Relaxed crystal structures

Cu2Ni2O5 (P3m1), relaxed in r2SCAN+U:
{"group": "P3m1", "cell": {"a": 3.198, "c": 10.138}, "sites": [["Cu", "1a", 0, 0, 0], ["Cu", "1b", "1/3", "2/3", 0.2332], ["Ni", "1a", 0, 0, 0.4983], ["Ni", "1b", "1/3", "2/3", 0.728], ["O", "1a", 0, 0, 0.2143], ["O", "1a", 0, 0, 0.8194], ["O", "1b", "1/3", "2/3", 0.0432], ["O", "1b", "1/3", "2/3", 0.4127], ["O", "1c", "2/3", "1/3", 0.6182]]}

Cu2Ni2O5 (C2/m), relaxed in r2SCAN+U:
{"group": "I2/m", "cell": {"a": 6.45, "b": 4.055, "c": 6.563, "beta": 89.43}, "sites": [["Cu", "4i", 0.2101, 0, 0.3976], ["Ni", "4i", 0.6046, 0, 0.2089], ["O", "2b", 0, 0.5, 0], ["O", "4i", 0.6884, 0, 0.8853], ["O", "4i", 0.8935, 0, 0.327]]}

Cu2Ni2O5 (C2/m), relaxed in r2SCAN+U:
{"group": "C2/m", "cell": {"a": 9.636, "b": 2.92, "c": 7.297, "beta": 121.73}, "sites": [["Cu", "4i", 0.4089, 0, 0.1146], ["Ni", "4i", 0.2187, 0, 0.3099], ["O", "2a", 0, 0, 0], ["O", "4i", 0.2054, 0, 0.8189], ["O", "4i", 0.3839, 0, 0.6247]]}

Cu2Ni2O5 (C2/m), relaxed in r2SCAN+U:
{"group": "C2/m", "cell": {"a": 9.839, "b": 2.907, "c": 7.167, "beta": 121.5}, "sites": [["Ni", "4i", 0.4064, 0, 0.1147], ["Cu", "4i", 0.215, 0, 0.3052], ["O", "2a", 0, 0, 0], ["O", "4i", 0.2075, 0, 0.8119], ["O", "4i", 0.38, 0, 0.6159]]}

Cu2Ni2O5 (P-1), relaxed in r2SCAN+U:
{"group": "P-1", "cell": {"a": 5.046, "b": 7.689, "c": 5.041, "alpha": 70.84, "beta": 79.78, "gamma": 71.13}, "sites": [["Ni", "1a", 0, 0, 0], ["Ni", "1h", 0.5, 0.5, 0.5], ["Ni", "2i", 0.7031, 0.1, 0.4991], ["Cu", "2i", 0.8097, 0.4027, -0.0182], ["Cu", "2i", 0.609, 0.7979, -0.0046], ["O", "2i", 0.0438, 0.1474, 0.2359], ["O", "2i", 0.8345, 0.5554, 0.2142], ["O", "2i", 0.6259, 0.9645, 0.2386], ["O", "2i", 0.4728, 0.3528, 0.2346], ["O", "2i", 0.2752, 0.7476, 0.2402]]}

Cu2Ni2O5 (P-3m1), relaxed in r2SCAN+U:
{"group": "P-3m1", "cell": {"a": 2.934, "c": 11.67}, "sites": [["O", "1a", 0, 0, 0], ["Ni", "2d", "1/3", "2/3", 0.1041], ["O", "2d", "2/3", "1/3", 0.2057], ["Cu", "2c", 0, 0, 0.3174], ["O", "2d", "1/3", "2/3", 0.3951]]}

Cu2Ni2O5 (C2/m), relaxed in r2SCAN+U:
{"group": "C2/m", "cell": {"a": 9.764, "b": 2.911, "c": 12.507, "beta": 100.06}, "sites": [["Ni", "2a", 0, 0, 0], ["Ni", "2d", 0, 0.5, 0.5], ["Ni", "4i", 0.2018, 0, 0.3933], ["Cu", "4i", 0.2899, 0, 0.1033], ["Cu", "4i", 0.9155, 0, 0.2949], ["O", "4i", 0.6512, 0, 0.0431], ["O", "4i", 0.9253, 0, 0.1393], ["O", "4i", 0.2811, 0, 0.2576], ["O", "4i", 0.553, 0, 0.352], ["O", "4i", 0.8489, 0, 0.4482]]}

Cu2Ni2O5 (C2/m), relaxed in r2SCAN+U:
{"group": "C2/m", "cell": {"a": 5.133, "b": 14.366, "c": 5.132, "beta": 111.47}, "sites": [["Ni", "2b", 0, 0.5, 0], ["Ni", "2c", 0, 0, 0.5], ["Ni", "4h", 0, 0.3924, 0.5], ["Cu", "4g", 0, 0.1013, 0], ["Cu", "4g", 0, 0.297, 0], ["O", "4i", 0.2401, 0, 0.25], ["O", "8j", 0.2535, 0.1957, 0.2129], ["O", "8j", 0.2189, 0.4079, 0.2394]]}

Cu2Ni2O5 (P2/m), relaxed in r2SCAN+U:
{"group": "P2/m", "cell": {"a": 5.922, "b": 2.813, "c": 10.331, "beta": 94.68}, "sites": [["Cu", "2m", 0.2478, 0, 0.4993], ["Cu", "2n", 0.2775, 0.5, 0.2133], ["Ni", "1a", 0, 0, 0], ["Ni", "1d", 0.5, 0, 0], ["Ni", "2n", 0.2231, 0.5, 0.7879], ["O", "2m", 0.0355, 0, 0.1969], ["O", "2m", 0.4808, 0, 0.8052], ["O", "2n", 0.1709, 0.5, 0.6015], ["O", "2n", 0.2496, 0.5, 0.9949], ["O", "2n", 0.3323, 0.5, 0.3987]]}

Cu2Ni2O5 (C2/c), relaxed in r2SCAN+U:
{"group": "C2/c", "cell": {"a": 12.153, "b": 3.085, "c": 9.997, "beta": 95.08}, "sites": [["Ni", "8f", 0.8451, 0.8778, 0.3175], ["Cu", "8f", 0.9468, 0.3524, 0.107], ["O", "4e", 0, 0.0075, 0.25], ["O", "8f", 0.9079, 0.3833, 0.4443], ["O", "8f", 0.817, 0.382, 0.1843]]}

Cu2Ni2O5 (Pna21), relaxed in r2SCAN+U:
{"group": "Pna2_1", "cell": {"a": 9.984, "b": 3.073, "c": 11.629}, "sites": [["Ni", "4a", 0.2119, 0.1747, 0], ["Ni", "4a", 0.0387, 0.1777, 0.3354], ["Cu", "4a", 0.9913, 0.6458, 0.1117], ["Cu", "4a", 0.2602, 0.6261, 0.2225], ["O", "4a", 0.1746, 0.6688, 0.3612], ["O", "4a", 0.3254, 0.6506, 0.0725], ["O", "4a", 0.1248, 0.2894, 0.1657], ["O", "4a", 0.4258, 0.834, 0.2619], ["O", "4a", 0.4245, 0.2054, 0.4729]]}

Cu2Ni2O5 (P2/c), relaxed in r2SCAN+U:
{"group": "P2/c", "cell": {"a": 12.657, "b": 3.072, "c": 9.981, "beta": 113.27}, "sites": [["Ni", "4g", 0.1667, 0.9255, 0.4202], ["Ni", "4g", 0.3314, 0.4238, 0.7519], ["Cu", "4g", 0.0556, 0.3921, 0.1433], ["Cu", "4g", 0.4448, 0.8791, 0.5879], ["O", "2e", 0, 0.047, 0.25], ["O", "2f", 0.5, 0.4693, 0.25], ["O", "4g", 0.0946, 0.4027, 0.4974], ["O", "4g", 0.1939, 0.4558, 0.2973], ["O", "4g", 0.3056, 0.9175, 0.603], ["O", "4g", 0.4052, 0.0874, 0.4022]]}

Cu2Ni2O5 (Pnnm), relaxed in r2SCAN+U:
{"group": "Pnnm", "cell": {"a": 5.041, "b": 12.076, "c": 2.983}, "sites": [["Cu", "4g", 0.2521, 0.4466, 0], ["Ni", "4g", 0.1988, 0.1728, 0], ["O", "2a", 0, 0, 0], ["O", "4g", 0.1106, 0.5962, 0], ["O", "4g", 0.4134, 0.3045, 0]]}
